Relaxed structures: YPdZn4

In YPdZn4, every Pd atom was replaced by Ni or Cu. Each began in the structure of YPdZn4, and the atoms and the lattice relaxed within its symmetry.

YPdZn4 (R3m), relaxed in SG4 (VASP):
{"group": "R3m", "cell": {"a": 5.135, "c": 12.849}, "sites": [["Pd", "3a", 0, 0, 0.6282], ["Y", "3a", 0, 0, 0.0001], ["Zn", "3a", 0, 0, 0.2506], ["Zn", "9b", 0.002, 0.501, 0.1287]]}

YPdZn4 (R3m), relaxed in WC (GPAW):
{"group": "R3m", "cell": {"a": 5.133, "c": 12.858}, "sites": [["Pd", "3a", 0, 0, 0.3718], ["Y", "3a", 0, 0, 0.9999], ["Zn", "3a", 0, 0, 0.7497], ["Zn", "9b", 0.1676, 0.3353, 0.2046]]}

YNiZn4 (R3m), relaxed in PBEsol (our DFT code):
{"group": "R3m", "cell": {"a": 5.099, "c": 12.223}, "sites": [["Ni", "3a", 0, 0, 0.6275], ["Y", "3a", 0, 0, 0.9998], ["Zn", "3a", 0, 0, 0.2574], ["Zn", "9b", 0.0038, 0.5019, 0.1268]]}

YNiZn4 (R3m), relaxed in WC (GPAW):
{"group": "R3m", "cell": {"a": 5.102, "c": 12.249}, "sites": [["Ni", "3a", 0, 0, 0.6274], ["Y", "3a", 0, 0, 0.9998], ["Zn", "3a", 0, 0, 0.2576], ["Zn", "9b", 0.0035, 0.5018, 0.1268]]}

YNiZn4 (R3m), relaxed in HSE06 (our DFT code):
{"group": "R3m", "cell": {"a": 5.182, "c": 12.43}, "sites": [["Ni", "3a", 0, 0, 0.6277], ["Y", "3a", 0, 0, 0.9994], ["Zn", "3a", 0, 0, 0.2569], ["Zn", "9b", 0.0038, 0.5019, 0.127]]}

YCuZn4 (R3m), unstable to distortion according to a learned potential, relaxed in PBEsol (our DFT code):
{"group": "R3m", "cell": {"a": 5.143, "c": 12.477}, "sites": [["Cu", "3a", 0, 0, 0.6264], ["Y", "3a", 0, 0, 0.0013], ["Zn", "3a", 0, 0, 0.2573], ["Zn", "9b", 0.0004, 0.5002, 0.1267]]}

YCuZn4 (R3m), unstable to distortion according to a learned potential, relaxed in SG4 (VASP):
{"group": "R3m", "cell": {"a": 5.153, "c": 12.503}, "sites": [["Cu", "3a", 0, 0, 0.6265], ["Y", "3a", 0, 0, 0.0014], ["Zn", "3a", 0, 0, 0.2569], ["Zn", "9b", 0.0004, 0.5002, 0.1267]]}

YCuZn4 (R3m), unstable to distortion according to a learned potential, relaxed in WC (GPAW):
{"group": "R3m", "cell": {"a": 5.15, "c": 12.497}, "sites": [["Cu", "3a", 0, 0, 0.6264], ["Y", "3a", 0, 0, 0.0013], ["Zn", "3a", 0, 0, 0.2572], ["Zn", "9b", 0.0005, 0.5002, 0.1267]]}

YCuZn4 (R3m), unstable to distortion according to a learned potential, relaxed in HSE06 (our DFT code):
{"group": "R3m", "cell": {"a": 5.265, "c": 12.695}, "sites": [["Cu", "3a", 0, 0, 0.6272], ["Y", "3a", 0, 0, 0.0015], ["Zn", "3a", 0, 0, 0.256], ["Zn", "9b", 0.001, 0.5005, 0.1267]]}

YNiZn4 (R3m), held on the lattice of YPdZn4, relaxed in r2SCAN (our DFT code):
{"group": "R3m", "cell": {"a": 5.156, "c": 12.956}, "sites": [["Ni", "3a", 0, 0, 0.3726], ["Y", "3a", 0, 0, 0.0014], ["Zn", "3a", 0, 0, 0.7459], ["Zn", "9b", 0.1677, 0.3354, 0.205]]}

YNiZn4 (R3m), held on the lattice of YPdZn4, relaxed in PBEsol (our DFT code):
{"group": "R3m", "cell": {"a": 5.126, "c": 12.835}, "sites": [["Ni", "3a", 0, 0, 0.6275], ["Y", "3a", 0, 0, 0.9986], ["Zn", "3a", 0, 0, 0.2546], ["Zn", "9b", 0.0021, 0.5011, 0.1281]]}

YNiZn4 (R3m), held on the lattice of YPdZn4, relaxed in WC (GPAW):
{"group": "R3m", "cell": {"a": 5.133, "c": 12.859}, "sites": [["Ni", "3a", 0, 0, 0.6274], ["Y", "3a", 0, 0, 0.9986], ["Zn", "3a", 0, 0, 0.255], ["Zn", "9b", 0.002, 0.501, 0.128]]}

YNiZn4 (R3m), held on the lattice of YPdZn4, relaxed in HSE06 (our DFT code):
{"group": "R3m", "cell": {"a": 5.219, "c": 13.004}, "sites": [["Ni", "3a", 0, 0, 0.6275], ["Y", "3a", 0, 0, 0.9984], ["Zn", "3a", 0, 0, 0.2546], ["Zn", "9b", 0.0021, 0.5011, 0.1282]]}
